Relaxed surfaces of Be2GaCuTe4 (I-4)

Miller indices refer to the conventional cell with roughly a = 5.8 Å, c = 11.6 Å. A slab's termination, or an adsorbate's site, needn't be the most stable one. Unless it was free, the lattice is the bulk crystal's, which may come from another functional.

A (102) slab (10 Be, 5 Cu, 5 Ga and 20 Te atoms), relaxed in r2SCAN+rVV10 with the first 8 atoms held:
40
Lattice="5.8162 0 0 0 16.421 0 0 0 22.641" pbc="T T F"
Te 1.422 0.108 11.235
Te 1.575 4.091 11.238
Be 2.908 2.045 11.29
Be 2.908 6.15 11.29
Cu 2.908 10.256 11.29
Te 1.333 12.256 11.283
Ga 2.908 14.361 11.29
Te 1.486 8.147 11.406
Te 1.436 4.284 6.812
Te 1.141 0.007 7.038
Te 1.455 8.208 7.074
Te 1.32 12.208 7.098
Ga 2.408 2.105 7.725
Be 2.531 6.179 7.7
Be 2.489 10.287 7.728
Cu 2.439 14.377 7.693
Cu 0.173 4.069 9.076
Be 0.063 12.347 9.139
Ga 5.777 8.222 9.247
Te 4.341 10.397 9.202
Te 4.468 14.35 9.163
Be 5.814 16.376 9.197
Te 4.297 6.052 9.262
Te 4.427 2.028 9.35
Te 4.549 10.249 13.246
Te 4.262 1.949 13.321
Te 4.326 6.252 13.299
Be 5.795 12.358 13.337
Ga 0 4.085 13.396
Be 0.035 8.144 13.401
Te 4.418 14.365 13.442
Cu 0.167 0.016 13.487
Ga 2.508 10.261 14.785
Be 2.446 1.956 14.897
Cu 2.444 6.065 14.924
Be 2.523 14.45 14.868
Te 1.305 12.448 15.427
Te 1.238 8.182 15.531
Te 1.315 3.937 15.621
Te 1.513 16.375 15.69

A (100) slab (8 Be, 4 Cu, 4 Ga and 16 Te atoms), relaxed in r2SCAN+rVV10:
32
Lattice="5.8162 0 0 0 11.5904 0 0 0 25.8277" pbc="T T F"
Te 1.91 10.766 7.065
Te 4.018 1.145 7.23
Be 0.094 0.05 8.533
Ga 0.852 4.857 8.558
Cu 2.563 9.193 8.84
Be 3.138 2.548 8.936
Te 4.182 4.436 9.89
Te 1.302 1.55 10.021
Te 1.471 7.279 10.035
Te 4.619 10.086 9.989
Be 2.902 5.893 11.441
Cu 5.676 3.059 11.459
Be 0.092 8.658 11.488
Ga 2.942 11.573 11.45
Te 4.365 7.322 12.802
Te 1.544 4.356 12.85
Te 4.36 1.527 13.026
Te 1.364 10.151 12.977
Be 2.816 2.863 14.34
Be 0.007 0.098 14.387
Ga 5.782 5.777 14.378
Cu 3.049 8.855 14.368
Te 1.438 1.484 15.792
Te 4.106 4.291 15.839
Te 1.606 7.345 15.806
Te 4.542 10.231 15.937
Be 5.586 8.343 16.891
Cu 0.346 3.398 16.988
Be 2.814 5.845 17.294
Ga 2.056 10.652 17.269
Te 4.706 6.941 18.598
Te 0.998 4.971 18.762

A (110) slab (6 Be, 3 Cu, 3 Ga and 12 Te atoms), relaxed in r2SCAN+rVV10 with the first 8 atoms held:
24
Lattice="7.1062 0 0 -2.3459 6.7078 0 0 0 24.7125" pbc="T T F"
Te 3.56 2.44 11.243
Be 3.553 0 11.351
Cu -1.173 3.354 11.351
Te -1.094 5.896 11.459
Te 2.417 5.982 13.345
Be 0 0 13.407
Ga 2.38 3.354 13.407
Te -0.089 2.452 13.47
Te -1.262 5.841 7.033
Te 3.492 2.675 7.168
Cu 3.204 0.266 7.777
Be 5.568 3.587 7.753
Te 0.053 2.619 9.243
Be 2.41 3.332 9.197
Ga -2.316 6.697 9.222
Te 2.32 5.788 9.411
Te -1.082 5.835 15.345
Be -1.176 3.398 15.476
Te 3.629 2.538 15.6
Cu 1.465 6.647 15.642
Ga 6.493 0.171 16.795
Be 2.029 3.561 17.017
Te -0.121 2.635 17.591
Te 2.181 5.718 17.969

A (103) slab (8 Be, 4 Cu, 4 Ga and 16 Te atoms), relaxed in r2SCAN+rVV10 with the first 12 atoms held:
32
Lattice="5.8162 0 0 -2.9081 10.4736 0 0 0 26.7479" pbc="T T F"
Te 1.422 6.128 11.139
Be 2.908 8.016 11.572
Te 1.575 10.033 11.922
Be 0 1.568 12.377
Te 4.394 3.504 12.881
Cu 0 5.594 13.182
Te -1.575 7.557 13.566
Ga 0 9.62 13.986
Te 1.422 1.283 14.357
Be 2.908 3.172 14.791
Te 1.575 5.188 15.14
Be 2.908 7.197 15.595
Te 1.16 6.783 7.031
Te 4.339 0.588 7.676
Ga 2.354 8.709 8.068
Te 4.383 4.383 8.591
Be -0.354 2.286 8.856
Be 0.001 6.337 9.069
Te -1.415 8.347 9.673
Cu 0.116 10.416 9.815
Te 1.405 1.889 10.391
Ga 2.93 4.032 10.719
Te 1.54 9.194 16.108
Cu 0.165 0.768 16.545
Te 4.244 2.691 16.795
Ga 0.047 4.749 17.236
Te -1.41 6.968 17.551
Be -0.298 9.107 17.592
Be 2.426 2.386 18.351
Te 1.48 0.283 18.737
Cu 2.768 5.827 18.908
Te 1.197 4.107 19.514
